Relaxed structures from a DFT study of CF2 adsorbed on bare α-quartz SiO2(0001), closed by siloxane bridges

They can include metastable forms and reference structures, such as a clean host or a free molecule. Learned potentials proposed many of the starting structures, and made any amorphous part.

A slab (CF2H14O77Si35), relaxed in r2SCAN+rVV10 with the first 56 atoms held:
129
Lattice="12.8783 0 0 -6.4392 11.153 0 0 0 25" pbc="T T F"
O 4.898 0.035 5
H 0.004 0.703 5.009
O 0.299 1.628 5
H 8.283 2.296 5.009
O 8.578 3.221 5
H 3.683 3.89 5.009
O 3.978 4.815 5
H -0.916 5.483 5.009
O -0.621 6.408 5
H 7.363 7.076 5.009
O 7.658 8.001 5
H 2.764 8.669 5.009
O 3.058 9.595 5
H -1.836 10.263 5.009
H 6.634 0.006 5.192
H 2.035 1.599 5.192
H 10.314 3.192 5.192
H 5.714 4.786 5.192
H 1.115 6.379 5.192
H -3.485 7.972 5.192
H 4.794 9.565 5.192
O 7.541 0.274 5.441
O 2.942 1.867 5.441
O -1.658 3.46 5.441
O 6.621 5.053 5.441
O 2.022 6.647 5.441
O -2.578 8.24 5.441
O 5.701 9.833 5.441
Si 4.106 0.968 6.098
Si -0.493 2.562 6.098
Si 7.786 4.155 6.098
Si 3.187 5.748 6.098
Si -1.413 7.341 6.098
Si 6.866 8.935 6.098
Si 2.267 10.528 6.098
O 9.677 0.513 6.697
O 5.077 2.107 6.697
O 0.478 3.7 6.697
O 8.757 5.293 6.697
O 4.157 6.887 6.697
O -0.442 8.48 6.697
O -5.042 10.073 6.697
O -0.869 1.538 7.291
O 7.41 3.131 7.291
O 2.81 4.724 7.291
O -1.789 6.317 7.291
O 6.49 7.911 7.291
O 1.891 9.504 7.291
O -2.709 11.097 7.291
Si 10.744 0.739 7.89
Si 6.144 2.333 7.89
Si 1.545 3.926 7.89
Si -3.054 5.519 7.89
Si 5.224 7.113 7.89
Si 0.625 8.706 7.89
Si -3.974 10.299 7.89
O 6.545 0.881 8.457
O 1.942 2.472 8.455
O 10.225 4.067 8.457
O 5.623 5.66 8.456
O 1.024 7.253 8.457
O -3.574 8.846 8.455
O 4.705 10.44 8.457
O 10.153 1.574 9.134
O 5.553 3.168 9.133
O 0.956 4.761 9.135
O -3.646 6.353 9.133
O 4.636 7.948 9.135
O 0.035 9.541 9.133
O -4.563 11.133 9.135
Si 1.861 1.481 9.717
Si 10.141 3.074 9.719
Si 5.541 4.668 9.718
Si 0.942 6.261 9.719
Si -3.658 7.854 9.716
Si 4.622 9.449 9.72
Si 0.022 11.041 9.719
O 7.704 0.243 10.69
O 0.549 1.582 10.668
O 3.105 1.842 10.685
O 8.829 3.18 10.668
O -1.494 3.428 10.69
O 4.229 4.775 10.668
O 6.785 5.022 10.688
O -0.371 6.365 10.669
O 2.185 6.618 10.69
O 7.905 7.96 10.662
O -2.415 8.207 10.687
O 3.31 9.554 10.669
O 5.865 9.808 10.69
O -1.291 11.148 10.667
Si 7.829 0.319 12.305
Si 0.507 1.434 12.293
Si 3.232 1.915 12.299
Si 8.786 3.026 12.293
Si -1.368 3.505 12.305
Si 4.187 4.622 12.293
Si 6.912 5.098 12.303
Si -0.414 6.213 12.294
Si 2.31 6.693 12.305
Si 7.864 7.806 12.286
Si -2.288 8.285 12.303
Si 3.266 9.401 12.295
Si 5.99 9.879 12.305
Si -1.334 10.993 12.292
O 8.861 1.475 12.708
O 4.264 3.07 12.706
O -0.338 4.662 12.709
O 7.944 6.256 12.704
O 3.342 7.849 12.709
O -1.256 9.441 12.702
O -5.854 11.035 12.713
O 3.755 0.495 12.847
O 6.375 0.6 12.934
O -0.839 2.088 12.855
O 1.778 2.194 12.931
O 7.439 3.683 12.854
O 10.056 3.784 12.935
O 2.84 5.276 12.855
O 5.458 5.38 12.933
O -1.762 6.868 12.854
O 0.856 6.971 12.935
O 6.518 8.461 12.851
O -3.745 8.569 12.925
O 1.919 10.056 12.856
O 4.537 10.159 12.936
F 2.148 0.44 15.459
F -4.999 9.654 15.467
C -3.894 10.35 15.5

A slab (CF2H14O77Si35), relaxed in r2SCAN+rVV10 with the first 56 atoms held:
129
Lattice="12.8783 0 0 -6.4392 11.153 0 0 0 25" pbc="T T F"
O 4.898 0.035 5
H 0.004 0.703 5.009
O 0.299 1.628 5
H 8.283 2.296 5.009
O 8.578 3.221 5
H 3.683 3.89 5.009
O 3.978 4.815 5
H -0.916 5.483 5.009
O -0.621 6.408 5
H 7.363 7.076 5.009
O 7.658 8.001 5
H 2.764 8.669 5.009
O 3.058 9.595 5
H -1.836 10.263 5.009
H 6.634 0.006 5.192
H 2.035 1.599 5.192
H 10.314 3.192 5.192
H 5.714 4.786 5.192
H 1.115 6.379 5.192
H -3.485 7.972 5.192
H 4.794 9.565 5.192
O 7.541 0.274 5.441
O 2.942 1.867 5.441
O -1.658 3.46 5.441
O 6.621 5.053 5.441
O 2.022 6.647 5.441
O -2.578 8.24 5.441
O 5.701 9.833 5.441
Si 4.106 0.968 6.098
Si -0.493 2.562 6.098
Si 7.786 4.155 6.098
Si 3.187 5.748 6.098
Si -1.413 7.341 6.098
Si 6.866 8.935 6.098
Si 2.267 10.528 6.098
O 9.677 0.513 6.697
O 5.077 2.107 6.697
O 0.478 3.7 6.697
O 8.757 5.293 6.697
O 4.157 6.887 6.697
O -0.442 8.48 6.697
O -5.042 10.073 6.697
O -0.869 1.538 7.291
O 7.41 3.131 7.291
O 2.81 4.724 7.291
O -1.789 6.317 7.291
O 6.49 7.911 7.291
O 1.891 9.504 7.291
O -2.709 11.097 7.291
Si 10.744 0.739 7.89
Si 6.144 2.333 7.89
Si 1.545 3.926 7.89
Si -3.054 5.519 7.89
Si 5.224 7.113 7.89
Si 0.625 8.706 7.89
Si -3.974 10.299 7.89
O 6.545 0.882 8.459
O 1.945 2.474 8.459
O 10.224 4.067 8.458
O 5.623 5.66 8.455
O 1.025 7.254 8.459
O -3.572 8.847 8.456
O 4.704 10.439 8.455
O 10.154 1.574 9.134
O 5.549 3.167 9.132
O 0.952 4.761 9.133
O -3.645 6.355 9.133
O 4.636 7.947 9.135
O 0.034 9.542 9.133
O -4.563 11.135 9.134
Si 1.864 1.481 9.72
Si 10.142 3.074 9.72
Si 5.54 4.667 9.716
Si 0.941 6.26 9.719
Si -3.656 7.855 9.719
Si 4.623 9.449 9.719
Si 0.023 11.041 9.719
O 7.706 0.242 10.691
O 0.552 1.586 10.671
O 3.107 1.837 10.69
O 8.83 3.178 10.67
O -1.493 3.428 10.69
O 4.229 4.774 10.668
O 6.785 5.017 10.685
O -0.37 6.366 10.67
O 2.186 6.61 10.691
O 7.91 7.966 10.667
O -2.412 8.208 10.69
O 3.31 9.554 10.668
O 5.866 9.808 10.688
O -1.289 11.147 10.669
Si 7.832 0.317 12.306
Si 0.51 1.432 12.296
Si 3.234 1.912 12.306
Si 8.788 3.025 12.296
Si -1.366 3.504 12.306
Si 4.189 4.62 12.291
Si 6.921 5.098 12.298
Si -0.413 6.213 12.295
Si 2.312 6.691 12.305
Si 7.869 7.806 12.293
Si -2.287 8.285 12.306
Si 3.269 9.401 12.293
Si 5.993 9.877 12.304
Si -1.331 10.992 12.294
O 8.864 1.474 12.71
O 4.266 3.07 12.709
O -0.335 4.661 12.709
O 7.956 6.251 12.689
O 3.344 7.848 12.705
O -1.255 9.441 12.708
O -5.854 11.033 12.71
O 6.518 8.457 12.848
O 3.763 0.497 12.857
O 6.379 0.598 12.936
O -0.837 2.088 12.857
O 1.78 2.191 12.936
O 7.44 3.681 12.855
O 10.059 3.783 12.936
O 2.849 5.28 12.863
O 5.464 5.381 12.928
O -1.759 6.869 12.857
O 0.859 6.97 12.937
O -3.741 8.568 12.934
O 1.922 10.054 12.856
O 4.54 10.156 12.936
F 4.884 7.435 15.303
C 5.886 6.624 15.494
F 5.345 5.546 15.997

A slab (CF2H14O77Si35), relaxed in r2SCAN+rVV10 with the first 56 atoms held:
129
Lattice="12.8783 0 0 -6.4392 11.153 0 0 0 25" pbc="T T F"
O 4.898 0.035 5
H 0.004 0.703 5.009
O 0.299 1.628 5
H 8.283 2.296 5.009
O 8.578 3.221 5
H 3.683 3.89 5.009
O 3.978 4.815 5
H -0.916 5.483 5.009
O -0.621 6.408 5
H 7.363 7.076 5.009
O 7.658 8.001 5
H 2.764 8.669 5.009
O 3.058 9.595 5
H -1.836 10.263 5.009
H 6.634 0.006 5.192
H 2.035 1.599 5.192
H 10.314 3.192 5.192
H 5.714 4.786 5.192
H 1.115 6.379 5.192
H -3.485 7.972 5.192
H 4.794 9.565 5.192
O 7.541 0.274 5.441
O 2.942 1.867 5.441
O -1.658 3.46 5.441
O 6.621 5.053 5.441
O 2.022 6.647 5.441
O -2.578 8.24 5.441
O 5.701 9.833 5.441
Si 4.106 0.968 6.098
Si -0.493 2.562 6.098
Si 7.786 4.155 6.098
Si 3.187 5.748 6.098
Si -1.413 7.341 6.098
Si 6.866 8.935 6.098
Si 2.267 10.528 6.098
O 9.677 0.513 6.697
O 5.077 2.107 6.697
O 0.478 3.7 6.697
O 8.757 5.293 6.697
O 4.157 6.887 6.697
O -0.442 8.48 6.697
O -5.042 10.073 6.697
O -0.869 1.538 7.291
O 7.41 3.131 7.291
O 2.81 4.724 7.291
O -1.789 6.317 7.291
O 6.49 7.911 7.291
O 1.891 9.504 7.291
O -2.709 11.097 7.291
Si 10.744 0.739 7.89
Si 6.144 2.333 7.89
Si 1.545 3.926 7.89
Si -3.054 5.519 7.89
Si 5.224 7.113 7.89
Si 0.625 8.706 7.89
Si -3.974 10.299 7.89
O 6.544 0.881 8.457
O 1.947 2.474 8.455
O 10.224 4.065 8.454
O 5.625 5.661 8.457
O 1.025 7.254 8.457
O -3.575 8.847 8.457
O 4.705 10.44 8.457
O 10.154 1.574 9.134
O 5.554 3.168 9.134
O 0.955 4.761 9.134
O -3.643 6.353 9.135
O 4.631 7.947 9.132
O 0.033 9.541 9.133
O -4.564 11.135 9.134
Si 1.863 1.482 9.717
Si 10.141 3.075 9.716
Si 5.542 4.668 9.719
Si 0.943 6.261 9.719
Si -3.656 7.854 9.719
Si 4.62 9.447 9.718
Si 0.021 11.041 9.718
O 7.704 0.241 10.688
O 0.549 1.592 10.664
O 3.105 1.836 10.69
O 8.83 3.183 10.667
O -1.494 3.434 10.684
O 4.229 4.774 10.669
O 6.785 5.022 10.689
O -0.369 6.365 10.669
O 2.187 6.617 10.689
O 7.91 7.958 10.669
O -2.412 8.209 10.689
O 3.308 9.554 10.667
O 5.865 9.797 10.688
O -1.291 11.146 10.668
Si 7.831 0.317 12.303
Si 0.511 1.43 12.289
Si 3.231 1.912 12.305
Si 8.786 3.027 12.291
Si -1.367 3.507 12.298
Si 4.187 4.62 12.294
Si 6.912 5.098 12.304
Si -0.411 6.213 12.294
Si 2.314 6.693 12.304
Si 7.867 7.806 12.294
Si -2.287 8.284 12.304
Si 3.269 9.401 12.292
Si 5.994 9.876 12.304
Si -1.333 10.993 12.294
O 8.863 1.475 12.703
O 4.262 3.069 12.709
O -0.335 4.66 12.708
O 7.945 6.254 12.708
O 3.345 7.85 12.707
O -1.256 9.442 12.707
O -5.847 11.031 12.692
O -0.842 2.085 12.845
O 3.76 0.496 12.856
O 6.378 0.598 12.934
O 1.776 2.193 12.933
O 7.441 3.682 12.855
O 10.06 3.779 12.936
O 2.841 5.277 12.855
O 5.458 5.378 12.935
O -1.758 6.868 12.855
O 0.86 6.971 12.935
O 6.52 8.46 12.855
O -3.74 8.563 12.935
O 1.922 10.056 12.857
O 4.54 10.161 12.93
F 10.282 0.845 15.322
C 11.556 1.059 15.493
F -1.247 2.313 15.855
